Relaxed surfaces of Gd2Si2O7 (Pnma)

Miller indices refer to the conventional cell with roughly a = 13.9 Å, b = 8.3 Å, c = 5.0 Å. A slab's termination, or an adsorbate's site, needn't be the most stable one. Unless it was free, the lattice is the bulk crystal's, which may come from another functional.

A (100) slab (8 Gd, 28 O and 8 Si atoms), relaxed in r2SCAN:
44
Lattice="5.0655 0 0 0 8.2912 0 0 0 28.7366" pbc="T T F"
O 2.552 0.688 7.815
O 2.553 3.457 7.815
Si 1.952 2.073 8.352
O 0.355 2.073 8.7
Gd 4.157 0.15 9.238
Gd 4.157 3.996 9.238
O 3.309 6.219 9.541
O 2.79 2.073 9.874
O 1.059 4.848 10.243
O 1.059 7.589 10.243
Si 1.906 6.219 10.351
Si 3.137 2.073 11.491
O 3.99 0.695 11.573
O 3.99 3.451 11.573
O 2.239 6.218 12.007
O 1.777 2.073 12.354
Gd 0.825 4.23 12.644
Gd 0.825 8.207 12.644
O 4.723 6.218 13.056
Si 3.154 6.218 13.405
O 2.607 4.877 14.117
O 2.607 7.56 14.117
O 0.074 0.731 14.619
O 0.075 3.414 14.619
Si 0.621 2.073 15.332
O 2.19 2.073 15.681
Gd 3.358 0.085 16.093
Gd 3.358 4.061 16.093
O 4.309 6.218 16.383
O 4.772 2.073 16.729
O 1.457 4.841 17.164
Si 0.604 6.218 17.245
O 1.457 7.596 17.164
Si 4.439 2.073 18.386
O 3.592 0.702 18.494
O 3.591 3.443 18.494
O 0.257 6.218 18.863
O 0.776 2.073 19.196
Gd 1.624 4.295 19.499
Gd 1.624 8.142 19.499
O 2.888 6.218 20.036
Si 4.484 6.218 20.385
O 0.02 4.834 20.922
O 0.02 7.603 20.922

A (100) slab (8 Gd, 28 O and 8 Si atoms), relaxed in r2SCAN:
44
Lattice="5.0655 0 0 0 8.2912 0 0 0 28.1637" pbc="T T F"
O 3.572 0.699 7.884
O 3.573 3.448 7.885
Si 4.285 2.073 8.087
O 0.52 6.219 8.275
O 0.762 2.073 8.467
Gd 1.744 4.325 8.921
Gd 1.744 8.112 8.921
O 3.004 6.219 9.268
Si 4.59 6.219 9.573
O 5.036 4.874 10.385
O 5.036 7.564 10.385
O 2.462 0.73 10.85
O 2.462 3.416 10.85
Si 1.913 2.073 11.565
O 0.342 2.073 11.902
Gd 4.256 0.053 12.337
Gd 4.256 4.093 12.337
O 3.293 6.219 12.729
O 2.829 2.073 12.958
O 1.071 4.843 13.441
O 1.071 7.594 13.44
Si 1.909 6.219 13.56
Si 3.156 2.073 14.604
O 3.995 0.697 14.723
O 3.995 3.449 14.723
O 2.237 6.219 15.206
O 1.773 2.073 15.434
Gd 0.81 4.199 15.827
Gd 0.81 8.239 15.827
O 4.723 6.219 16.262
Si 3.152 6.219 16.599
O 2.603 4.876 17.314
O 2.603 7.561 17.313
O 0.029 0.729 17.779
O 0.029 3.418 17.779
Si 0.476 2.073 18.591
O 2.062 2.073 18.896
Gd 3.322 0.179 19.242
Gd 3.321 3.967 19.242
O 4.303 6.219 19.696
O 4.546 2.073 19.889
Si 0.781 6.219 20.077
O 1.493 4.844 20.28
O 1.493 7.593 20.279

A (210) slab (16 Gd, 56 O and 16 Si atoms), relaxed in r2SCAN:
88
Lattice="5.0655 0 0 0 21.6154 0 0 0 26.1257" pbc="T T F"
O 1.132 8.207 7.883
O 1.4 19.015 7.883
O 3.161 10.137 8.07
O 4.436 20.945 8.07
O 0.066 2.368 8.404
O 2.466 13.176 8.403
Si 1.858 9.436 8.624
Si 0.674 20.244 8.624
Gd 3.498 0.993 9.099
Gd 4.1 11.801 9.099
Gd 0.824 6.662 9.378
O 0.889 10.508 9.401
Gd 1.708 17.47 9.378
O 1.643 21.315 9.401
Si 0.629 3.098 9.691
Si 1.903 13.905 9.691
O 0.083 4.622 9.914
O 2.449 15.43 9.913
O 2.213 2.95 9.991
O 0.319 13.758 9.991
O 2.283 8.578 10.065
O 0.248 19.386 10.064
O 2.692 6.152 10.596
O 4.905 16.96 10.596
O 4.743 7.841 10.864
O 2.854 18.648 10.864
O 4.831 2.352 10.954
O 2.767 13.16 10.953
Si 3.162 7.638 11.087
Si 4.435 18.446 11.086
O 3.677 0.125 11.337
O 3.92 10.932 11.336
Gd 3.34 4.165 11.598
Gd 4.257 14.973 11.598
Gd 0.863 9.739 11.665
Gd 1.669 20.547 11.665
Si 4.458 1.275 12.173
Si 3.139 12.083 12.173
O 2.541 8.094 12.488
O 5.056 18.901 12.488
O 0.755 0.747 12.866
O 1.777 11.555 12.866
O 1.511 4.147 13.001
O 1.021 14.955 13
O 3.554 2.214 13.126
O 4.043 13.021 13.125
O 4.31 5.614 13.26
O 3.288 16.422 13.26
O 0.008 9.075 13.638
O 2.524 19.882 13.638
Si 0.606 5.086 13.953
Si 1.926 15.893 13.953
Gd 1.725 2.195 14.528
Gd 3.396 7.429 14.46
Gd 0.808 13.003 14.527
Gd 4.201 18.237 14.46
O 1.387 6.236 14.789
O 1.145 17.044 14.789
Si 0.629 9.53 15.039
Si 1.903 20.338 15.039
O 0.234 4.008 15.172
O 2.298 14.816 15.172
O 2.21 9.328 15.262
O 0.321 20.136 15.262
O 2.373 0.209 15.53
O 0.159 11.016 15.53
O 2.852 3.411 16.135
O 4.816 8.59 16.061
O 4.746 14.219 16.135
O 2.781 19.398 16.061
O 4.982 1.739 16.212
O 2.615 12.547 16.212
Si 4.435 3.263 16.435
Si 3.162 14.071 16.435
O 3.422 6.661 16.724
Gd 3.357 10.506 16.747
O 4.176 17.469 16.725
Gd 4.24 21.314 16.748
Gd 1.567 5.368 17.027
Gd 0.965 16.175 17.026
Si 4.391 7.732 17.501
Si 3.206 18.54 17.502
O 4.999 3.993 17.722
O 2.599 14.8 17.722
O 0.629 7.032 18.056
O 1.903 17.839 18.056
O 3.664 8.961 18.242
O 3.933 19.769 18.243

A (310) slab (24 Gd, 84 O and 24 Si atoms), relaxed in r2SCAN with the first 72 atoms held:
132
Lattice="5.0655 0 0 0 28.4772 0 0 0 30.3707" pbc="T T F"
O 1.465 25.782 11.926
O 4.307 27.334 11.969
O 2.239 8.27 12.113
O 2.826 12.966 12.203
O 0.758 22.378 12.346
O 3.601 23.93 12.389
Gd 4.246 15.026 12.623
O 4.983 19.032 12.588
Gd 3.352 0.907 12.69
Si 0.626 26.93 12.695
Si 0.625 3.026 13.005
O 0.082 4.546 13.033
O 4.726 7.763 13.021
O 3.997 10.908 13.067
O 2.193 2.855 13.312
O 2.615 6.072 13.301
Si 3.158 7.592 13.329
O 1.465 28.187 13.267
Gd 0.819 9.711 13.644
Si 3.159 12.165 13.639
O 2.451 20.063 13.745
Gd 1.713 24.069 13.71
O 1.068 15.165 13.945
O 3.291 16.717 13.987
O 0.294 26.129 14.131
O 4.772 2.348 14.221
O 1.775 11.76 14.365
O 3.997 13.312 14.408
Gd 3.352 4.409 14.642
O 2.615 8.414 14.607
Si 1.906 16.312 14.713
Gd 4.246 18.766 14.708
Si 1.908 20.885 15.024
O 2.872 25.623 15.04
O 3.601 0.29 15.086
O 2.451 22.405 15.051
O 1.068 17.569 15.285
O 0.34 20.714 15.331
O 4.983 23.932 15.32
Si 4.441 25.451 15.347
Si 4.439 1.547 15.658
Gd 0.819 13.451 15.729
Gd 1.713 27.571 15.663
O 0.082 9.445 15.764
O 1.465 4.547 15.963
O 4.307 6.099 16.006
O 2.239 15.512 16.149
O 2.826 20.208 16.24
O 0.758 1.143 16.383
O 3.601 2.695 16.426
O 4.983 26.274 16.625
Si 0.626 5.695 16.731
Gd 3.352 8.149 16.727
Gd 4.246 22.268 16.66
Si 0.625 10.268 17.042
O 0.082 11.788 17.07
O 4.726 15.005 17.058
O 3.997 18.15 17.104
O 1.465 6.952 17.304
O 2.193 10.097 17.349
O 2.615 13.314 17.338
Si 3.158 14.834 17.366
Gd 1.713 2.833 17.747
Gd 0.819 16.953 17.681
Si 3.159 19.407 17.676
O 2.451 27.305 17.782
O 1.068 22.407 17.982
O 3.291 23.959 18.024
O 0.294 4.894 18.168
O 4.772 9.59 18.258
O 1.775 19.002 18.402
O 3.997 20.555 18.444
O 0.025 23.382 7.723
O 4.487 20.259 7.93
O 1.413 18.256 8.09
Si 0.698 19.614 8.6
Gd 3.506 22.09 8.631
Si 0.587 24.306 8.892
O 5.046 25.779 9.125
O 1.685 20.759 9.223
O 2.174 24.142 9.222
O 2.45 12.633 9.728
Gd 1.657 16.972 9.822
O 3.107 9.592 9.956
O 1.062 7.633 10.072
O 0.222 18.954 10.133
O 4.786 23.542 10.201
Si 1.802 8.976 10.595
Gd 3.412 25.495 10.578
Gd 4.1 11.419 10.679
Si 1.911 13.568 10.894
O 2.461 15.106 10.869
O 2.819 18.356 11.083
O 3.624 21.498 11.072
O 0.847 10.128 11.248
O 4.918 16.71 11.212
O 0.334 13.481 11.251
Si 4.406 18.26 11.32
Gd 1.684 20.397 11.572
Si 4.443 22.774 11.618
O 0.031 2.15 11.791
Gd 0.847 6.352 11.808
Gd 3.38 11.508 18.563
O 2.564 15.71 18.579
Si 1.91 23.562 18.753
Gd 4.217 25.94 18.799
O 2.866 4.379 19.119
O 3.379 7.732 19.123
Si 1.873 28.077 19.051
O 2.385 1.15 19.158
O 1.091 24.838 19.299
O 0.287 27.981 19.288
O 4.994 2.754 19.502
Si 4.444 4.292 19.477
Gd 1.567 6.441 19.692
Si 4.335 8.883 19.776
Gd 0.879 20.842 19.792
O 2.254 22.795 20.17
O 2.754 27.383 20.237
O 3.595 10.227 20.299
O 0.574 8.268 20.415
Gd 4.189 0.887 20.548
O 4.982 5.226 20.643
O 4.707 22.195 21.148
O 4.218 25.578 21.148
O 2.514 20.558 21.246
Si 3.12 22.031 21.478
Gd 0.973 24.247 21.739
Si 3.231 26.723 21.771
O 3.946 28.081 22.281
O 1.954 26.078 22.441
O 2.557 22.955 22.648
